Relaxed structures: Ge/Ge0.96875Sn0.03125 on Ge(001)

Each layer is strained to the substrate's lattice, and an alloy is one quasirandom cell.

A superlattice of the two layers (Ge95Sn), relaxed in r2SCAN:
96
Lattice="7.9903 0 0 0 7.9903 0 0 0 34.0596" pbc="T T T"
Ge 3.996 0 0.689
Ge 7.989 0 0.689
Ge -0.001 3.995 0.692
Ge 3.996 3.995 0.692
Ge 1.998 0 2.105
Ge 5.993 0 2.105
Ge 1.998 3.995 2.105
Ge 5.993 3.995 2.104
Ge 1.998 1.998 3.52
Ge 5.993 1.998 3.521
Ge 1.998 5.992 3.52
Ge 5.993 5.992 3.521
Ge 0 1.997 4.935
Ge 3.995 1.997 4.935
Ge 0 5.993 4.935
Ge 3.995 5.993 4.935
Ge -0.001 0 6.35
Ge 3.996 0 6.35
Ge 0 3.995 6.349
Ge 3.996 3.995 6.349
Ge 1.998 0 7.763
Ge 5.993 0 7.764
Ge 1.998 3.995 7.763
Ge 5.993 3.995 7.764
Ge 1.998 1.998 9.178
Ge 5.993 1.997 9.178
Ge 1.998 5.993 9.178
Ge 5.993 5.993 9.178
Ge 0 1.997 10.593
Ge 3.995 1.997 10.593
Ge 0 5.993 10.593
Ge 3.995 5.993 10.593
Ge 0.001 0 12.009
Ge 3.994 0 12.009
Ge 0.001 3.995 12.008
Ge 3.994 3.995 12.008
Ge 1.998 0 13.427
Ge 5.993 0 13.424
Ge 1.998 3.995 13.425
Ge 5.993 3.995 13.422
Ge 1.998 1.999 14.843
Ge 5.993 1.999 14.839
Ge 1.998 5.991 14.843
Ge 5.993 5.991 14.839
Ge 3.998 2.001 16.255
Ge 7.987 2.001 16.255
Ge 3.998 5.99 16.255
Ge 7.987 5.99 16.255
Ge 4.002 0 17.663
Ge 7.984 0 17.663
Ge 3.997 3.995 17.676
Ge 7.988 3.995 17.676
Ge 1.998 0 19.055
Ge 5.993 0 19.093
Ge 1.998 3.995 19.091
Ge 5.993 3.995 19.099
Ge 1.998 1.974 20.482
Ge 5.993 1.996 20.517
Ge 1.998 6.016 20.482
Ge 5.993 5.995 20.517
Ge 0.018 1.979 21.915
Ge 3.977 1.979 21.915
Ge 0.018 6.012 21.915
Ge 3.977 6.012 21.915
Ge 0.087 3.995 23.285
Ge 3.908 3.995 23.285
Ge 0.001 0 23.37
Ge 3.994 0 23.37
Ge 1.998 0 24.792
Ge 5.993 0 24.803
Ge 1.998 3.995 24.783
Sn 5.993 3.995 24.794
Ge 1.998 1.997 26.214
Ge 1.998 5.994 26.214
Ge 5.993 1.91 26.302
Ge 5.993 6.08 26.302
Ge 0.02 1.979 27.672
Ge 3.975 1.979 27.672
Ge 0.02 6.011 27.672
Ge 3.975 6.011 27.672
Ge 0.022 0 29.105
Ge 3.973 0 29.105
Ge 0.001 3.995 29.072
Ge 3.995 3.995 29.072
Ge 1.998 0 30.531
Ge 5.993 0 30.499
Ge 1.998 3.995 30.496
Ge 5.993 3.995 30.494
Ge 1.998 2.004 31.926
Ge 5.993 1.999 31.916
Ge 1.998 5.987 31.926
Ge 5.993 5.991 31.916
Ge 3.996 1.999 33.335
Ge 7.99 1.999 33.335
Ge 3.996 5.991 33.335
Ge 7.99 5.991 33.335
